Relaxed structures: AlP

Hydrostatic pressure was applied to AlP. The atoms and the lattice relaxed at each pressure.

AlP (P63/mmc), relaxed in HSE12s (our DFT code):
{"group": "P6_3/mmc", "cell": {"a": 3.58, "c": 5.702}, "sites": [["Al", "2a", 0, 0, 0], ["P", "2c", "1/3", "2/3", 0.25]]}

AlP (P63/mmc), at 2 GPa, relaxed in r2SCAN (our DFT code):
{"group": "P6_3/mmc", "cell": {"a": 3.576, "c": 5.678}, "sites": [["Al", "2a", 0, 0, 0], ["P", "2c", "1/3", "2/3", 0.25]]}

AlP (P63/mmc), at 2 GPa, relaxed in PBEsol (VASP):
{"group": "P6_3/mmc", "cell": {"a": 3.552, "c": 5.718}, "sites": [["Al", "2a", 0, 0, 0], ["P", "2c", "1/3", "2/3", 0.25]]}

AlP (P63/mmc), at 2 GPa, relaxed in OFR2 (VASP):
{"group": "P6_3/mmc", "cell": {"a": 3.572, "c": 5.683}, "sites": [["Al", "2a", 0, 0, 0], ["P", "2c", "1/3", "2/3", 0.25]]}

AlP (P63/mmc), at 2 GPa, relaxed in HSE06 (our DFT code):
{"group": "P6_3/mmc", "cell": {"a": 3.562, "c": 5.688}, "sites": [["Al", "2a", 0, 0, 0], ["P", "2c", "1/3", "2/3", 0.25]]}

AlP (P63/mmc), at 2 GPa, relaxed in HSE12s (our DFT code):
{"group": "P6_3/mmc", "cell": {"a": 3.56, "c": 5.673}, "sites": [["Al", "2a", 0, 0, 0], ["P", "2c", "1/3", "2/3", 0.25]]}

AlP (P63/mmc), at 2 GPa, relaxed in LDA (CP2K):
{"group": "P6_3/mmc", "cell": {"a": 3.536, "c": 5.654}, "sites": [["Al", "2a", 0, 0, 0], ["P", "2c", "1/3", "2/3", 0.25]]}

AlP (P63/mmc), at 4 GPa, relaxed in r2SCAN (our DFT code):
{"group": "P6_3/mmc", "cell": {"a": 3.557, "c": 5.65}, "sites": [["Al", "2a", 0, 0, 0], ["P", "2c", "1/3", "2/3", 0.25]]}

AlP (P63/mmc), at 4 GPa, relaxed in PBEsol (VASP):
{"group": "P6_3/mmc", "cell": {"a": 3.531, "c": 5.692}, "sites": [["Al", "2a", 0, 0, 0], ["P", "2c", "1/3", "2/3", 0.25]]}

AlP (P63/mmc), at 4 GPa, relaxed in OFR2 (VASP):
{"group": "P6_3/mmc", "cell": {"a": 3.551, "c": 5.653}, "sites": [["Al", "2a", 0, 0, 0], ["P", "2c", "1/3", "2/3", 0.25]]}

AlP (P63/mmc), at 4 GPa, relaxed in HSE06 (our DFT code):
{"group": "P6_3/mmc", "cell": {"a": 3.544, "c": 5.66}, "sites": [["Al", "2a", 0, 0, 0], ["P", "2c", "1/3", "2/3", 0.25]]}

AlP (P63/mmc), at 4 GPa, relaxed in HSE12s (our DFT code):
{"group": "P6_3/mmc", "cell": {"a": 3.541, "c": 5.647}, "sites": [["Al", "2a", 0, 0, 0], ["P", "2c", "1/3", "2/3", 0.25]]}

AlP (P63/mmc), at 4 GPa, relaxed in LDA (CP2K):
{"group": "P6_3/mmc", "cell": {"a": 3.516, "c": 5.625}, "sites": [["Al", "2a", 0, 0, 0], ["P", "2c", "1/3", "2/3", 0.25]]}

AlP (P63/mmc), at 8 GPa, relaxed in r2SCAN (our DFT code):
{"group": "P6_3/mmc", "cell": {"a": 3.521, "c": 5.599}, "sites": [["Al", "2a", 0, 0, 0], ["P", "2c", "1/3", "2/3", 0.25]]}

AlP (P63/mmc), at 8 GPa, relaxed in PBEsol (VASP):
{"group": "P6_3/mmc", "cell": {"a": 3.494, "c": 5.642}, "sites": [["Al", "2a", 0, 0, 0], ["P", "2c", "1/3", "2/3", 0.25]]}

AlP (P63/mmc), at 8 GPa, relaxed in LDA (Quantum ESPRESSO):
{"group": "P6_3/mmc", "cell": {"a": 3.478, "c": 5.602}, "sites": [["Al", "2a", 0, 0, 0], ["P", "2c", "1/3", "2/3", 0.25]]}

AlP (P63/mmc), at 8 GPa, relaxed in OFR2 (VASP):
{"group": "P6_3/mmc", "cell": {"a": 3.514, "c": 5.603}, "sites": [["Al", "2a", 0, 0, 0], ["P", "2c", "1/3", "2/3", 0.25]]}

AlP (P63/mmc), at 8 GPa, relaxed in HSE06 (our DFT code):
{"group": "P6_3/mmc", "cell": {"a": 3.509, "c": 5.61}, "sites": [["Al", "2a", 0, 0, 0], ["P", "2c", "1/3", "2/3", 0.25]]}

AlP (P63/mmc), at 8 GPa, relaxed in HSE12s (our DFT code):
{"group": "P6_3/mmc", "cell": {"a": 3.507, "c": 5.597}, "sites": [["Al", "2a", 0, 0, 0], ["P", "2c", "1/3", "2/3", 0.25]]}
